Relaxed surfaces of UBaO4 (Pbcm)

Miller indices refer to the conventional cell with roughly a = 5.8 Å, b = 8.1 Å, c = 8.2 Å. A slab's termination, or an adsorbate's site, needn't be the most stable one. Unless it was free, the lattice is the bulk crystal's, which may come from another functional.

A (102) slab (16 Ba, 64 O and 16 U atoms), relaxed in r2SCAN:
96
Lattice="8.1454 0 0 0 14.2261 0 0 0 28.796" pbc="T T F"
O 0.58 1.285 8.035
O 3.493 8.398 8.035
O 4.104 5.426 8.314
O 8.114 12.539 8.314
O 3.51 1.902 8.925
O 0.563 9.015 8.925
O 5.93 0.792 9.009
O 6.289 7.905 9.009
U 8.125 0.042 9.3
Ba 1.608 3.667 9.338
O 7.598 5.37 9.319
U 4.093 7.155 9.3
Ba 2.465 10.78 9.338
O 4.62 12.483 9.319
U 4.059 0.121 9.351
U 0.014 7.234 9.351
Ba 5.562 3.638 9.49
Ba 6.656 10.751 9.49
O 1.886 6.507 9.82
O 2.186 13.621 9.82
O 0.253 1.772 10.7
O 3.82 8.885 10.7
O 4.717 6.103 10.816
O 7.501 13.216 10.816
O 3.411 3.498 11.294
O 0.661 10.611 11.294
O 4.238 0.586 11.494
O 7.981 7.699 11.494
O 0.551 4.201 12.098
O 3.521 11.314 12.098
O 6.06 3.139 12.186
O 6.159 10.252 12.186
Ba 2.466 6.111 12.617
Ba 1.606 13.224 12.617
U 4.06 2.413 12.728
U 8.127 2.467 12.705
U 0.013 9.526 12.728
U 4.092 9.58 12.705
Ba 6.487 5.919 12.843
Ba 5.731 13.033 12.843
O 2.036 1.758 13.242
O 2.037 8.871 13.242
O 7.534 0.748 13.273
O 4.685 7.861 13.273
O 3.834 4.178 14.03
O 0.238 11.291 14.03
O 4.698 1.388 14.197
O 7.52 8.501 14.197
O 0.626 5.913 14.599
O 3.447 13.027 14.599
O 7.907 3.123 14.766
O 4.311 10.236 14.766
O 3.461 6.553 15.523
O 0.612 13.666 15.523
O 6.108 5.543 15.554
O 6.11 12.656 15.554
Ba 2.415 1.382 15.953
Ba 1.658 8.495 15.953
U 4.054 4.834 16.091
U 8.132 4.888 16.068
U 0.019 11.947 16.091
U 4.086 12.001 16.068
Ba 6.539 1.19 16.179
Ba 5.679 8.303 16.179
O 1.987 4.162 16.61
O 2.086 11.275 16.61
O 4.624 3.1 16.698
O 7.594 10.213 16.698
O 0.165 6.715 17.302
O 3.908 13.828 17.302
O 7.484 3.803 17.502
O 4.734 10.916 17.502
O 0.645 1.198 17.979
O 3.428 8.311 17.979
O 4.326 5.529 18.096
O 7.892 12.642 18.096
O 5.959 0.794 18.976
O 6.259 7.907 18.976
Ba 1.489 3.663 19.306
Ba 2.583 10.776 19.306
U 4.086 0.067 19.445
U 8.132 7.18 19.445
U 0.02 0.146 19.496
O 3.526 1.931 19.477
Ba 5.681 3.634 19.458
U 4.053 7.26 19.496
O 0.547 9.044 19.477
Ba 6.537 10.747 19.458
O 1.857 6.509 19.787
O 2.216 13.622 19.787
O 7.583 5.399 19.871
O 4.635 12.512 19.871
O 0.031 1.875 20.482
O 4.041 8.988 20.482
O 4.653 6.016 20.761
O 7.565 13.13 20.761

A (010) slab (8 Ba, 32 O and 8 U atoms), relaxed in r2SCAN with the first 21 atoms held:
48
Lattice="5.795 0 0 0 8.2495 0 0 0 31.1075" pbc="T T F"
O 4.926 0 12.41
O 4.926 4.125 12.41
Ba 3.015 2.062 12.847
O 1.706 4.699 13.83
O 1.706 7.675 13.83
O 0.697 2.062 14.226
U 0 0 14.446
U 0 4.125 14.446
O 5.098 6.187 14.666
O 4.089 0.575 15.062
O 4.089 3.55 15.062
Ba 2.78 6.187 16.045
O 0.868 0 16.482
O 0.868 4.125 16.482
Ba 2.78 2.062 16.919
O 4.089 4.699 17.903
O 4.089 7.675 17.903
O 5.098 2.062 18.299
U 0 0 18.519
U 0 4.125 18.519
O 0.697 6.187 18.738
Ba 2.341 6.187 8.288
O 0.954 0.088 8.535
O 0.954 4.036 8.535
Ba 2.725 2.062 9.022
O 4.062 4.663 9.63
O 4.062 7.711 9.63
O 5.055 2.062 10.177
U 0 0.016 10.359
U 0 4.109 10.359
O 0.805 6.187 10.446
O 1.703 0.601 11.075
O 1.703 3.524 11.075
Ba 3.023 6.187 12.016
O 1.693 0.588 19.141
O 1.693 3.537 19.141
Ba 3.016 6.187 20.182
O 4.891 4.135 20.558
O 4.891 8.24 20.558
Ba 2.974 2.062 21.096
O 1.676 4.581 21.904
O 1.676 7.793 21.904
O 0.597 2.062 22.345
U 5.782 4.14 22.533
U 5.782 8.234 22.533
O 5.242 6.187 22.737
O 4.19 0.551 23.215
O 4.19 3.574 23.215

A (120) slab (16 Ba, 64 O and 16 U atoms), relaxed in r2SCAN:
96
Lattice="8.2495 0 0 0 14.1659 0 0 0 28.7664" pbc="T T F"
O 0.53 1.179 8.078
O 3.594 1.179 8.078
O 4.219 4.233 8.415
O 8.156 4.233 8.415
Ba 2.062 5.615 8.819
O 4.606 7.77 8.798
O 7.768 7.77 8.798
O 2.062 8.946 9.096
O 6.187 1.694 9.167
U 4.14 9.475 9.321
U 8.234 9.475 9.321
O 6.187 10.182 9.262
Ba 2.062 13.595 9.268
U 4.156 2.424 9.393
U 8.218 2.424 9.393
O 0.495 11.271 9.549
O 3.63 11.271 9.549
Ba 6.187 5.529 9.591
O 2.062 2.988 9.896
Ba 6.187 13.265 9.874
O 0.097 0.473 10.689
O 4.028 0.473 10.689
O 4.667 3.454 10.968
O 7.707 3.454 10.968
O 0.607 6.186 11.154
O 3.518 6.186 11.154
O 4.178 9.13 11.427
O 8.196 9.13 11.427
O 6.187 6.765 12.068
O 4.683 12.41 12.195
O 7.691 12.41 12.195
Ba 2.062 10.814 12.335
Ba 2.062 3.87 12.36
U 0.006 7.175 12.635
U 4.119 7.175 12.635
O 2.062 13.422 12.586
U 0.013 14.161 12.781
U 4.112 14.161 12.781
O 6.187 0.67 12.856
Ba 6.187 3.385 13.073
Ba 6.187 10.389 13.057
O 2.062 7.757 13.17
O 0.583 1.74 13.276
O 3.541 1.74 13.276
O 0.077 5.344 13.823
O 4.048 5.344 13.823
O 4.694 8.194 14.138
O 7.68 8.194 14.138
O 0.569 10.828 14.629
O 3.556 10.828 14.629
O 4.201 13.679 14.943
O 8.173 13.679 14.943
O 4.708 3.116 15.491
O 7.666 3.116 15.491
O 6.187 11.265 15.596
Ba 2.062 1.471 15.694
Ba 2.062 8.633 15.71
O 2.062 4.186 15.91
U 4.137 4.861 15.986
U 8.237 4.861 15.986
U 4.131 11.847 16.131
U 8.244 11.847 16.131
O 6.187 5.6 16.18
Ba 6.187 0.986 16.406
Ba 6.187 8.208 16.431
O 0.558 6.612 16.572
O 3.567 6.612 16.572
O 2.062 12.257 16.698
O 0.054 9.892 17.339
O 4.071 9.892 17.339
O 4.732 12.836 17.613
O 7.643 12.836 17.613
O 0.543 1.402 17.798
O 3.582 1.402 17.798
O 4.222 4.383 18.078
O 8.153 4.383 18.078
O 6.187 1.868 18.871
Ba 2.062 5.757 18.893
O 4.619 7.751 19.218
O 7.755 7.751 19.218
Ba 2.062 13.493 19.176
U 0.032 2.432 19.373
U 4.093 2.432 19.373
U 0.015 9.547 19.445
U 4.109 9.547 19.445
Ba 6.187 5.428 19.498
O 2.062 8.84 19.504
O 2.062 3.162 19.599
O 6.187 10.076 19.67
Ba 6.187 13.408 19.948
O 0.482 11.252 19.968
O 3.643 11.252 19.968
O 0.094 0.623 20.352
O 4.031 0.623 20.352
O 4.655 3.677 20.689
O 7.719 3.677 20.689

A (001) slab (8 Ba, 32 O and 8 U atoms), relaxed in r2SCAN with the first 18 atoms held:
48
Lattice="5.795 0 0 0 8.1454 0 0 0 30.8112" pbc="T T F"
U 0 0 12.599
O 0.868 2.036 12.599
U 0 4.073 12.599
O 4.926 6.109 12.599
O 4.089 3.457 13.174
O 1.706 7.529 13.174
O 5.098 0.22 14.662
Ba 2.78 1.599 14.662
O 0.697 4.293 14.662
Ba 3.015 5.672 14.662
O 4.089 3.457 16.15
O 1.706 7.529 16.15
U 0 0 16.724
O 0.868 2.036 16.724
U 0 4.073 16.724
O 4.926 6.109 16.724
O 4.089 0.616 17.299
O 1.706 4.689 17.299
O 4.172 3.493 7.87
O 1.623 7.566 7.87
U 0.042 0.034 8.522
U 5.753 4.107 8.522
O 0.729 2.087 8.572
O 5.066 6.159 8.572
O 4.168 0.546 9.151
O 1.627 4.619 9.151
Ba 2.753 2.416 10.49
O 5.01 3.907 10.538
Ba 3.042 6.489 10.49
O 0.785 7.98 10.538
O 4.095 0.611 12.023
O 1.7 4.683 12.023
Ba 2.794 2.509 18.715
Ba 3.001 6.581 18.715
O 5.167 3.826 18.815
O 0.628 7.898 18.815
O 3.95 0.651 20.21
O 1.845 4.724 20.21
O 0.878 2 20.787
O 4.917 6.073 20.787
U 0.126 4.069 20.877
U 5.669 8.142 20.877
O 4.2 3.497 21.655
O 1.595 7.57 21.655
Ba 2.722 1.647 22.563
Ba 3.073 5.72 22.563
O 4.787 0.081 22.7
O 1.008 4.154 22.7
